Relaxed point defects in CaB6 (Pm-3m)

Each is one defect in a periodic cell, named by the atoms that it adds and removes. Nearby atoms may have rearranged, and its site needn't be the most stable one. Unless it was free, the lattice is the bulk crystal's, which may come from another functional.

One interstitial B atom (B73Ca12, charge -2, atomic moments summing to 0.5 μB), loosely relaxed in r2SCAN+rVV10:
85
Lattice="4.1314 8.2628 4.1314 4.1314 4.1314 -8.2628 -4.1314 8.2628 -4.1314" pbc="T T T"
B 1.169 12.89 -11.136
B 2.028 11.563 -10.352
B 0.835 10.275 -10.33
B 0.857 14.399 -10.237
B 2.299 13.264 -10.081
B 2.043 10.318 -9.095
B 2.125 14.605 -9.015
Ca 0.004 12.391 -8.39
Ca 0.028 8.265 -8.253
Ca 4.188 12.401 -8.202
B 2.083 6.184 -7.433
B -2.065 10.348 -7.441
B 2.046 10.34 -7.437
B 2.085 14.532 -7.388
B 6.134 11.543 -6.256
B 2.055 4.97 -6.215
B 0.823 6.216 -6.204
B 3.302 6.196 -6.162
B 2.051 7.445 -6.204
B -2.076 9.098 -6.215
B 2.048 9.106 -6.204
B -0.836 10.339 -6.208
B 0.822 10.348 -6.199
B 3.278 10.332 -6.215
B 4.927 10.307 -6.234
B 2.062 11.582 -6.207
B 2.07 13.243 -6.194
B 6.158 13.216 -6.234
B 0.831 14.468 -6.189
B 3.299 14.494 -6.164
B 4.959 14.483 -6.194
B 2.063 17.364 -6.189
B 3.304 18.58 -6.222
B 2.063 15.711 -6.144
B 2.047 6.204 -4.968
B -2.044 10.318 -4.961
B 2.063 10.347 -4.97
B 6.156 10.291 -5.004
B 6.199 14.44 -4.971
B 2.057 14.457 -4.943
Ca 4.132 8.238 -4.157
Ca 0.007 4.14 -4.106
Ca -0.106 8.259 -4.132
Ca -0.015 12.374 -4.132
Ca 4.081 12.406 -4.139
B -2.063 6.153 -3.298
B 2.057 6.208 -3.311
B -2.015 10.245 -3.274
B 2.085 10.34 -3.305
B 6.189 10.307 -3.324
B 2.053 14.45 -3.293
B 0.831 2.047 -2.064
B 2.055 3.309 -2.07
B 2.054 4.972 -2.079
B -0.83 6.198 -2.086
B 0.827 6.215 -2.081
B 3.296 6.208 -2.08
B 2.065 7.449 -2.078
B 2.076 9.11 -2.072
B 3.322 10.328 -2.073
B 4.973 10.325 -2.076
B 0.873 10.39 -2.065
B -2.062 11.562 -2.076
B 2.113 11.576 -2.068
B 6.209 11.565 -2.106
B 2.072 13.229 -2.065
B 0.811 14.436 -2.076
B 3.284 14.477 -2.074
B 2.033 15.693 -2.065
B -2.024 4.935 -2.036
B -0.756 10.46 -2.033
B 2.055 6.205 -0.857
B 2.088 10.354 -0.838
B 6.2 10.354 -0.85
B 2.048 14.452 -0.831
Ca 4.126 8.282 -0.078
Ca -0.029 4.161 -0.036
Ca -0.022 12.386 -0.024
B 2.037 6.184 0.792
B 2.06 10.346 0.823
B 2.021 4.941 2.011
B 3.261 6.162 2.023
B 3.294 10.302 2.05
B 2.094 11.556 2.082
Ca 3.823 8.166 3.767

Ca in place of one B atom (B71Ca13, charge +1), loosely relaxed in r2SCAN+rVV10:
84
Lattice="4.1314 8.2628 4.1314 4.1314 4.1314 -8.2628 -4.1314 8.2628 -4.1314" pbc="T T T"
Ca 0.231 12.857 -10.453
B 2.043 9.078 -10.323
B 0.89 10.385 -10.331
B 1.66 15.496 -10.335
B 2.099 10.326 -9.085
B 2.137 14.34 -9.061
Ca 0.01 8.316 -8.268
Ca 4.13 12.405 -8.235
Ca 4.129 16.489 -8.236
Ca 0.023 12.412 -7.692
B 2.146 6.262 -7.431
B -2.049 10.373 -7.449
B 2.074 10.387 -7.416
B 2.12 14.472 -7.416
B -2.074 9.108 -6.254
B 1.995 5.073 -6.184
B 0.852 6.319 -6.198
B 3.291 6.576 -6.168
B 1.972 7.571 -6.195
B 5.996 8.988 -6.197
B 2.038 9.194 -6.182
B -0.826 10.322 -6.211
B 0.829 10.39 -6.179
B 3.282 10.408 -6.174
B 4.93 10.359 -6.191
B 2.052 11.627 -6.161
B 4.984 14.411 -6.179
B 3.329 14.466 -6.166
B 0.864 14.553 -6.173
B 2.142 15.745 -6.196
B 6.171 15.674 -6.196
B 2.148 17.423 -6.197
B 3.334 18.682 -6.212
B 2.061 13.288 -6.147
B -2.025 10.287 -4.965
B 6.178 10.272 -4.98
B 6.238 14.455 -4.967
B 2.123 6.284 -4.94
B 2.057 10.388 -4.941
B 2.097 14.52 -4.948
Ca 0.004 4.136 -4.128
Ca -0.012 8.311 -4.133
Ca 4.143 8.323 -4.088
Ca -0.028 12.345 -4.065
Ca 4.124 12.415 -4.143
B -2.027 6.18 -3.31
B 2.09 6.249 -3.282
B -1.966 10.211 -3.317
B 2.068 10.372 -3.285
B 6.214 10.371 -3.319
B 2.098 14.473 -3.311
B 0.849 2.1 -2.09
B 2.13 4.986 -2.055
B -0.784 6.078 -2.069
B 0.859 6.142 -2.074
B -1.821 7.396 -2.066
B 1.987 9.143 -2.052
B 3.311 10.321 -2.063
B 4.993 10.344 -2.073
B -0.842 10.489 -2.056
B 2.168 11.602 -2.056
B 6.18 11.636 -2.083
B 2.152 13.244 -2.08
B -0.867 14.29 -2.099
B 0.845 14.372 -2.098
B 3.316 14.521 -2.073
B 2.04 15.693 -2.101
B 2.096 3.305 -2.034
B 3.314 6.28 -2.028
B 2.008 7.459 -2.03
B -1.697 9.051 -2.034
B 0.844 10.52 -2.044
B 2.053 6.195 -0.822
B 2.078 10.369 -0.825
B 6.222 10.403 -0.84
B 2.092 14.462 -0.844
Ca 4.161 8.308 -0.113
Ca 0.029 4.141 -0.044
B 2.015 6.115 0.826
B 2.07 10.332 0.827
B 2.088 7.36 2.021
B 2.107 9.067 2.037
B 3.314 10.348 2.038
Ca 4.106 8.124 3.433

Ca in place of one B atom (B71Ca13, charge +3), loosely relaxed in r2SCAN+rVV10:
84
Lattice="4.1314 8.2628 4.1314 4.1314 4.1314 -8.2628 -4.1314 8.2628 -4.1314" pbc="T T T"
B 0.892 10.322 -10.375
B 2.043 9.053 -10.339
Ca 0.243 12.671 -10.16
B 2.072 14.353 -9.252
B 2.064 10.318 -9.101
B 2.038 6.223 -7.498
Ca -0.123 12.298 -7.485
B 1.91 14.432 -7.529
B 2.01 10.352 -7.422
B -2.067 10.35 -7.341
B 3.255 14.447 -6.359
B 4.911 14.42 -6.292
B 2.066 15.717 -6.284
B 1.998 5.001 -6.211
B 0.872 6.245 -6.195
B 3.137 6.391 -6.238
B 1.993 7.536 -6.198
B -2.12 9.1 -6.154
B 6.187 9.086 -6.185
B 2.019 9.157 -6.184
B 4.949 10.314 -6.199
B 3.276 10.356 -6.212
B 2.036 11.585 -6.175
B 2.017 13.25 -6.216
B 0.801 14.517 -6.202
B 6.12 15.667 -6.227
B 2.122 17.388 -6.202
B 3.345 18.607 -6.203
B 0.796 10.345 -6.099
B -0.89 10.312 -6.002
B 6.196 10.336 -4.966
B 2.091 14.507 -5.039
B 6.117 14.45 -5.017
B 2.093 6.216 -4.927
B 2.099 10.359 -4.948
B -2.241 10.275 -4.839
Ca 4.103 12.395 -4.181
Ca 4.111 16.563 -4.172
Ca 0.049 8.248 -4.117
Ca 4.124 8.347 -4.078
Ca 0.068 12.435 -4.024
B 2.129 14.498 -3.362
B -2.011 6.161 -3.334
B 2.065 6.193 -3.267
B 2.128 10.35 -3.307
B 6.22 10.368 -3.296
B -2.15 10.224 -3.108
B -0.791 6.026 -2.06
B 0.837 6.144 -2.055
B -1.79 7.353 -2.096
B -1.591 8.991 -2.079
B 2.065 9.123 -2.075
B 3.35 10.329 -2.06
B -0.733 10.383 -2.094
B 0.909 10.455 -2.098
B 2.188 11.596 -2.091
B 6.202 11.587 -2.055
B 2.149 13.247 -2.124
B -0.829 14.426 -2.106
B 0.869 14.435 -2.122
B 3.322 14.526 -2.099
B 2.059 15.704 -2.094
B 0.772 2.08 -2.042
B 2.074 4.97 -1.992
B 3.278 6.235 -2.012
B 2.022 7.444 -2.05
B 5.014 10.337 -2.03
B -1.974 11.586 -2.048
B 2.011 3.292 -1.925
B 2.089 10.363 -0.853
B 2.111 14.446 -0.869
B 2.037 6.217 -0.809
B 6.258 10.365 -0.784
Ca 4.127 8.281 -0.097
Ca -0.024 4.191 -0.032
Ca 0.03 8.226 0.008
Ca 0.05 12.412 0
Ca 4.105 12.365 0.02
B 2.043 6.173 0.831
B 2.054 10.334 0.79
B 2.054 7.407 2.028
B 2.028 9.079 2.006
B 3.244 10.332 2.034
Ca 4.053 8.171 3.544

Ca in place of one B atom (B71Ca13, charge -1), loosely relaxed in r2SCAN+rVV10:
84
Lattice="4.1314 8.2628 4.1314 4.1314 4.1314 -8.2628 -4.1314 8.2628 -4.1314" pbc="T T T"
B 2.056 9.086 -10.319
B 0.892 10.377 -10.329
Ca 0.209 12.853 -10.349
B 2.086 10.325 -9.08
B 2.133 14.423 -9.127
Ca -0.011 8.291 -8.271
Ca 4.201 8.115 -8.111
Ca -0.009 12.344 -7.623
B 2.087 14.459 -7.457
B 1.992 6.239 -7.436
B -2.072 10.345 -7.426
B 2.046 10.347 -7.411
B 1.921 5.042 -6.197
B 0.709 6.236 -6.195
B 3.13 6.479 -6.194
B 1.815 7.504 -6.192
B -2.087 9.093 -6.222
B 1.977 9.134 -6.188
B -0.855 10.321 -6.155
B 3.277 10.308 -6.189
B 4.94 10.296 -6.201
B 2.079 11.58 -6.161
B 6.148 11.551 -6.236
B 6.163 13.227 -6.225
B 2.083 13.253 -6.168
B 0.852 14.496 -6.205
B 3.303 14.472 -6.209
B 4.952 14.459 -6.231
B 2.106 15.723 -6.211
B 6.163 15.692 -6.202
B 2.141 17.402 -6.212
B 3.345 18.659 -6.202
B 0.815 10.377 -6.144
B 1.993 6.237 -4.953
B 6.187 10.335 -4.978
B 2.066 14.494 -4.968
B 6.152 14.469 -4.975
B -2.07 10.296 -4.922
B 2.069 10.333 -4.941
Ca 4.202 8.113 -4.279
Ca -0.017 4.143 -4.125
Ca -0.048 8.329 -4.085
Ca 4.112 12.372 -4.131
Ca -0.095 12.316 -3.97
B -2.037 6.186 -3.301
B 2.049 6.203 -3.288
B -2.005 10.28 -3.252
B 2.131 10.321 -3.292
B 6.235 10.371 -3.313
B 2.039 14.462 -3.318
B 0.819 2.074 -2.059
B 3.31 6.206 -2.058
B -1.828 7.406 -2.06
B -1.68 9.063 -2.053
B 2.129 9.093 -2.062
B 3.371 10.32 -2.072
B 5.021 10.342 -2.072
B -0.694 10.401 -2.063
B 0.933 10.354 -2.06
B -1.97 11.543 -2.056
B 2.15 11.562 -2.07
B 6.182 11.617 -2.071
B 2.034 13.217 -2.081
B 0.796 14.428 -2.1
B 3.223 14.457 -2.078
B 2.017 15.683 -2.088
B 2.048 3.29 -2.027
B 2.094 4.959 -2.041
B -0.785 6.089 -2.045
B 0.857 6.157 -2.048
B 2.071 7.425 -2.049
B 2.071 6.187 -0.824
B 2.137 10.338 -0.836
B 6.23 10.374 -0.829
B 2.043 14.451 -0.84
Ca 4.158 8.275 -0.14
Ca -0.082 12.31 -0.088
Ca -0.027 8.301 -0.031
B 2.038 6.176 0.823
B 2.071 10.344 0.819
B 3.263 6.188 2.027
B 2.072 4.936 2.07
B 3.276 10.336 2.068
Ca 4.071 8.169 3.497

Ca in place of one B atom (B71Ca13, charge +2, atomic moments summing to 0.7 μB), relaxed in r2SCAN+rVV10:
84
Lattice="4.1314 8.2628 4.1314 4.1314 4.1314 -8.2628 -4.1314 8.2628 -4.1314" pbc="T T T"
B 0.892 10.356 -10.404
Ca 0.241 12.699 -9.777
B 2.088 14.436 -9.295
B 2.057 10.334 -9.118
Ca 4.102 8.309 -8.273
B 1.909 14.426 -7.553
B 1.95 6.242 -7.519
B 1.994 10.349 -7.431
B -2.07 10.343 -7.314
Ca -0.138 12.253 -7.311
B 3.185 6.309 -6.37
B 3.247 14.449 -6.38
B 2.013 4.997 -6.276
B 6.132 13.234 -6.254
B 4.898 14.45 -6.327
B 2.055 15.708 -6.283
B 6.118 15.688 -6.25
B 0.832 6.23 -6.195
B 2.02 7.483 -6.229
B 2.035 9.119 -6.207
B 3.282 10.332 -6.238
B 4.954 10.317 -6.218
B 2.049 11.559 -6.17
B 6.162 11.572 -6.223
B 2.033 13.236 -6.221
B 0.804 14.495 -6.212
B 2.129 17.383 -6.199
B 3.352 18.621 -6.219
B -2.137 9.094 -6.107
B 0.803 10.304 -6.072
B -0.907 10.293 -5.95
B 2.125 6.189 -4.996
B 2.132 10.323 -4.958
B 6.188 10.351 -4.97
B 2.09 14.498 -5.042
B 6.07 14.476 -5.036
B -2.278 10.295 -4.793
Ca 4.109 12.397 -4.177
Ca 4.114 16.547 -4.177
Ca 0.068 8.217 -4.112
Ca 4.169 8.311 -4.141
Ca 0.055 12.43 -3.923
B 2.109 14.503 -3.356
B -2.009 6.16 -3.345
B 2.098 6.16 -3.303
B 2.177 10.326 -3.321
B 6.214 10.35 -3.295
B -2.255 10.289 -3.035
B -2.087 4.944 -2.091
B -0.793 6.07 -2.074
B 0.844 6.166 -2.085
B -1.835 7.38 -2.128
B 2.062 7.43 -2.089
B -1.626 9.022 -2.119
B 2.129 9.102 -2.099
B 3.377 10.324 -2.059
B -0.701 10.385 -2.14
B 0.938 10.378 -2.141
B -1.856 11.629 -2.052
B 2.183 11.576 -2.109
B 6.214 11.586 -2.081
B 2.113 13.242 -2.128
B 0.848 14.459 -2.113
B 3.303 14.507 -2.089
B 2.051 15.701 -2.073
B 0.755 2.067 -2.025
B 2.046 4.966 -1.985
B 3.282 6.205 -2.02
B 5.029 10.342 -2.016
B 1.985 3.281 -1.893
B 2.098 10.342 -0.874
B 2.09 14.436 -0.872
B 2.042 6.235 -0.824
B 6.278 10.37 -0.779
Ca 4.117 8.286 -0.066
Ca 0.037 8.257 -0.046
Ca 0.047 12.4 -0.041
Ca 4.111 12.373 -0.009
B 2.053 6.214 0.824
B 2.05 10.338 0.774
B 3.298 6.235 2.033
B 3.227 10.338 2.039
B 2.106 4.991 2.064
Ca 4.028 8.217 3.723

B in place of one Ca atom (B73Ca11, charge +1), loosely relaxed in r2SCAN+rVV10:
84
Lattice="4.1314 8.2628 4.1314 4.1314 4.1314 -8.2628 -4.1314 8.2628 -4.1314" pbc="T T T"
B 0.857 10.313 -10.331
B 0.842 14.452 -10.33
B 2.071 10.277 -9.083
B 2.095 14.455 -9.107
Ca 0.028 12.413 -8.357
Ca 0.033 8.29 -8.194
B -2.048 10.32 -7.479
B 2.066 6.266 -7.364
B 2.066 10.336 -7.419
B 2.111 14.475 -7.448
B 4.909 10.223 -6.284
B 2.11 15.748 -6.273
B 2.115 17.439 -6.331
B 0.816 6.233 -6.161
B 3.298 6.243 -6.164
B -2.044 9.098 -6.229
B -0.815 10.345 -6.226
B 3.284 10.327 -6.194
B 0.838 10.364 -6.192
B 2.082 11.597 -6.197
B 2.078 13.269 -6.202
B 0.858 14.501 -6.234
B 3.327 14.47 -6.178
B 3.343 18.636 -6.22
B 2.068 5.038 -6.149
B 2.041 7.482 -6.14
B 2.044 9.133 -6.145
B 4.989 14.403 -6.11
B 6.274 13.133 -5.928
B 6.11 10.174 -5.02
B -2.046 10.314 -4.994
B 2.064 14.528 -4.975
B 2.05 6.253 -4.926
B 2.069 10.384 -4.94
B 6.199 14.472 -4.868
B 6.662 11.695 -4.831
Ca 0.014 12.337 -4.201
Ca 0.037 4.194 -4.104
Ca 4.034 8.19 -4.122
Ca -0.116 8.255 -4.14
Ca 3.947 12.507 -4.011
B 6.266 10.58 -3.382
B -2.048 6.165 -3.291
B 2.064 6.21 -3.284
B -2.056 10.289 -3.317
B 2.068 10.346 -3.263
B 2.042 14.47 -3.296
B 0.86 2.058 -2.071
B 2.083 3.298 -2.111
B -2.053 4.908 -2.071
B 2.101 4.958 -2.088
B 3.325 6.211 -2.086
B -2.048 7.388 -2.06
B -2.069 9.071 -2.075
B 2.099 9.085 -2.06
B -0.812 10.297 -2.065
B 3.321 10.35 -2.06
B 4.987 10.414 -2.112
B -2.027 11.523 -2.092
B 6.209 11.661 -2.061
B 3.279 14.472 -2.052
B 2.053 15.7 -2.056
B -0.811 6.154 -2.049
B 0.852 6.18 -2.045
B 2.08 7.423 -2.045
B 0.85 10.295 -2.032
B 2.055 11.551 -1.984
B 2.042 13.23 -2.043
B 0.823 14.487 -2.036
B 6.229 10.372 -0.895
B 2.107 6.163 -0.845
B 2.103 10.247 -0.781
B 2.054 14.473 -0.819
Ca -0.101 8.24 -0.111
Ca 0.025 3.97 -0.018
Ca 4.226 8.29 -0.041
Ca 0.084 12.357 0.012
B 2.087 6.139 0.793
B 2.116 10.172 0.908
B 1.959 7.356 1.921
B 2.083 4.91 2.025
B 3.3 6.195 2.069
B 3.344 10.299 2.103
B 2.094 11.489 2.092

B in place of one Ca atom (B73Ca11, charge -1), relaxed in r2SCAN+rVV10:
84
Lattice="4.1314 8.2628 4.1314 4.1314 4.1314 -8.2628 -4.1314 8.2628 -4.1314" pbc="T T T"
B 0.841 14.436 -10.361
B 0.859 10.345 -10.295
B 2.084 11.563 -10.284
B 2.12 10.325 -9.062
B 2.079 14.501 -9.132
Ca 0.054 12.392 -8.379
Ca 0.078 8.299 -8.243
B -2.04 10.43 -7.46
B 2.076 6.232 -7.445
B 2.158 10.318 -7.4
B 2.073 14.512 -7.446
B 2.064 4.974 -6.26
B -2.059 9.12 -6.286
B 0.829 6.217 -6.209
B 3.301 6.183 -6.219
B 2.073 7.435 -6.167
B 2.109 9.106 -6.151
B -0.799 10.349 -6.236
B 0.877 10.339 -6.205
B 2.118 11.572 -6.199
B 2.092 13.246 -6.223
B 0.844 14.466 -6.204
B 3.31 14.499 -6.206
B 4.977 14.523 -6.214
B 2.068 15.705 -6.167
B 2.075 17.363 -6.151
B 3.322 18.583 -6.153
B 3.356 10.336 -6.1
B 5.042 10.336 -6.006
B 2.061 6.167 -4.962
B -2.042 10.269 -5.003
B 2.066 14.459 -4.966
B 6.217 14.511 -4.989
B 2.066 10.355 -4.942
B 6.226 9.555 -4.838
B 6.276 11.11 -4.79
Ca 0.015 12.339 -4.169
Ca -0.022 4.183 -4.109
Ca 4.047 8.139 -4.104
Ca -0.118 8.259 -4.139
Ca 4.049 12.558 -4.106
B -2.051 6.235 -3.276
B 2.072 6.183 -3.273
B -2.057 10.189 -3.345
B 6.223 10.231 -3.299
B 2.069 10.35 -3.293
B 2.027 14.45 -3.295
B -2.058 11.502 -2.231
B 6.204 11.576 -2.207
B 0.858 2.097 -2.085
B 2.074 7.446 -2.057
B -2.051 9.08 -2.054
B 2.071 9.118 -2.062
B -0.821 10.337 -2.083
B 0.84 10.347 -2.072
B 3.307 10.343 -2.062
B 2.077 11.584 -2.073
B 3.285 14.486 -2.079
B 2.043 15.712 -2.098
B 2.102 3.321 -2.042
B -2.035 4.998 -2.044
B 2.088 4.984 -2.005
B -0.808 6.211 -2.044
B 0.85 6.211 -2.029
B 3.313 6.213 -2.034
B 4.967 10.325 -2.033
B 2.056 13.25 -2.048
B 0.812 14.483 -2.003
B 6.203 10.418 -0.852
B 2.081 6.244 -0.786
B 2.07 10.378 -0.843
B 2.073 14.51 -0.821
Ca 0.009 3.994 -0.023
Ca -0.014 8.318 -0.041
Ca 0.129 12.362 0.038
Ca 4.127 8.332 0.071
B 2.074 10.454 0.803
B 2.065 6.255 0.901
B 2.081 4.88 1.898
B 2.08 7.58 1.983
B 2.083 9.206 1.971
B 3.317 10.38 2.049
B 2.084 11.625 2.053
B 3.261 6.226 2.228

B in place of one Ca atom (B73Ca11, charge -3), loosely relaxed in r2SCAN+rVV10:
84
Lattice="4.1314 8.2628 4.1314 4.1314 4.1314 -8.2628 -4.1314 8.2628 -4.1314" pbc="T T T"
B 0.855 10.339 -10.352
B 0.845 14.448 -10.32
B 2.057 10.319 -9.095
B 2.089 14.448 -9.101
Ca 0.058 12.401 -8.352
Ca 0.026 8.259 -8.278
Ca 4.158 8.188 -8.233
B 2.089 6.207 -7.424
B -2.067 10.327 -7.441
B 2.021 10.323 -7.441
B 2.078 14.466 -7.441
B 2.087 4.992 -6.179
B 0.84 6.209 -6.21
B 3.304 6.217 -6.186
B 2.057 7.449 -6.182
B -2.078 9.092 -6.196
B 2.039 9.108 -6.2
B -0.846 10.338 -6.203
B 3.27 10.318 -6.239
B 4.904 10.264 -6.249
B 0.812 10.354 -6.2
B 2.058 11.577 -6.21
B 2.067 13.24 -6.214
B 6.171 13.244 -6.171
B 0.835 14.474 -6.216
B 3.296 14.483 -6.197
B 4.953 14.485 -6.201
B 2.064 15.718 -6.224
B 2.098 17.38 -6.232
B 3.33 18.595 -6.203
B 6.151 11.569 -6.138
B 6.02 10.208 -4.976
B -2.079 10.322 -4.971
B 2.055 10.342 -4.976
B 2.054 14.482 -4.977
B 6.215 14.491 -4.966
B 2.04 6.226 -4.946
B 7.122 11.399 -4.627
Ca 4.095 8.223 -4.17
Ca -0.038 4.147 -4.109
Ca -0.116 8.271 -4.124
Ca -0.01 12.378 -4.131
Ca 4.235 12.417 -4.137
B -2.034 6.203 -3.3
B 2.049 6.213 -3.275
B -2.077 10.296 -3.305
B 2.077 10.324 -3.311
B 6.261 10.44 -3.319
B 2.065 14.458 -3.311
B 0.823 2.055 -2.066
B 2.055 3.303 -2.069
B -2.051 4.964 -2.066
B 3.307 6.2 -2.071
B -2.051 7.425 -2.071
B -2.053 9.077 -2.068
B 2.086 9.095 -2.066
B -0.816 10.318 -2.072
B 0.847 10.321 -2.082
B 3.317 10.339 -2.082
B 4.983 10.375 -2.092
B -2.045 11.539 -2.086
B 2.081 11.561 -2.083
B 2.091 13.217 -2.089
B 3.311 14.451 -2.097
B 2.06 15.685 -2.064
B 2.076 4.969 -2.043
B -0.818 6.189 -2.027
B 0.845 6.199 -2.012
B 2.072 7.44 -2.044
B 6.201 11.599 -2.033
B 0.854 14.439 -2.03
B -0.82 14.456 -1.951
B 2.111 6.205 -0.8
B 2.078 10.34 -0.844
B 6.202 10.326 -0.845
B 2.113 14.462 -0.842
Ca -0.013 8.293 -0.015
Ca 0.029 12.42 -0.001
Ca 4.149 8.275 0.11
B 2.055 10.356 0.823
B 2.101 6.184 0.874
B 2.056 4.906 2.019
B 2.054 11.578 2.049
B 3.286 10.322 2.065

B in place of one Ca atom (B73Ca11, charge -2, atomic moments summing to 0.6 μB), relaxed in r2SCAN+rVV10:
84
Lattice="4.1314 8.2628 4.1314 4.1314 4.1314 -8.2628 -4.1314 8.2628 -4.1314" pbc="T T T"
B 0.854 10.33 -10.349
B 0.844 14.459 -10.328
B 2.061 10.321 -9.093
B 2.092 14.453 -9.104
Ca 0.051 12.406 -8.369
Ca 0.022 8.255 -8.257
Ca 4.137 12.405 -8.249
B 2.089 6.212 -7.425
B -2.055 10.342 -7.448
B 2.029 10.325 -7.437
B 2.08 14.465 -7.442
B 4.919 10.314 -6.258
B 2.087 4.989 -6.194
B 0.837 6.207 -6.207
B 3.303 6.216 -6.184
B 2.054 7.445 -6.181
B -2.071 9.101 -6.211
B 2.048 9.107 -6.195
B -0.839 10.341 -6.207
B 0.82 10.345 -6.194
B 3.277 10.326 -6.233
B 2.068 11.572 -6.211
B 2.073 13.237 -6.213
B 6.174 13.251 -6.18
B 0.836 14.466 -6.219
B 3.298 14.48 -6.196
B 4.957 14.484 -6.198
B 2.061 15.708 -6.215
B 2.091 17.368 -6.221
B 3.327 18.581 -6.204
B 6.151 11.58 -6.123
B 6.046 10.148 -4.977
B -2.08 10.318 -4.978
B 2.058 10.344 -4.972
B 2.053 14.472 -4.974
B 6.218 14.49 -4.965
B 2.041 6.218 -4.948
B 7.068 11.38 -4.591
Ca -0.038 4.15 -4.098
Ca 4.064 8.201 -4.118
Ca -0.109 8.271 -4.133
Ca 0.006 12.377 -4.149
Ca 4.229 12.428 -4.127
B -2.039 6.207 -3.297
B 2.052 6.21 -3.277
B -2.077 10.286 -3.31
B 2.077 10.33 -3.309
B 6.233 10.386 -3.312
B 2.061 14.453 -3.31
B 0.828 2.062 -2.08
B 2.059 3.307 -2.07
B -2.043 4.967 -2.064
B 3.308 6.2 -2.073
B -2.061 7.426 -2.068
B -2.061 9.084 -2.068
B 2.084 9.101 -2.068
B -0.819 10.325 -2.073
B 0.845 10.325 -2.082
B 3.313 10.342 -2.076
B 4.975 10.369 -2.075
B -2.039 11.538 -2.097
B 2.073 11.564 -2.075
B 6.201 11.592 -2.07
B 2.077 13.226 -2.074
B 3.305 14.459 -2.098
B 2.061 15.693 -2.073
B 2.074 4.973 -2.039
B -0.819 6.199 -2.028
B 0.845 6.206 -2.016
B 2.074 7.441 -2.047
B -0.822 14.458 -1.954
B 0.849 14.455 -2.029
B 6.209 10.336 -0.852
B 2.11 6.212 -0.801
B 2.072 10.343 -0.841
B 2.103 14.474 -0.837
Ca 0.022 4.061 0.013
Ca 0.035 12.402 0
Ca 4.163 8.301 0.056
B 2.053 10.363 0.822
B 2.083 6.184 0.87
B 2.086 4.912 2.015
B 3.292 10.32 2.06
B 2.064 11.578 2.053
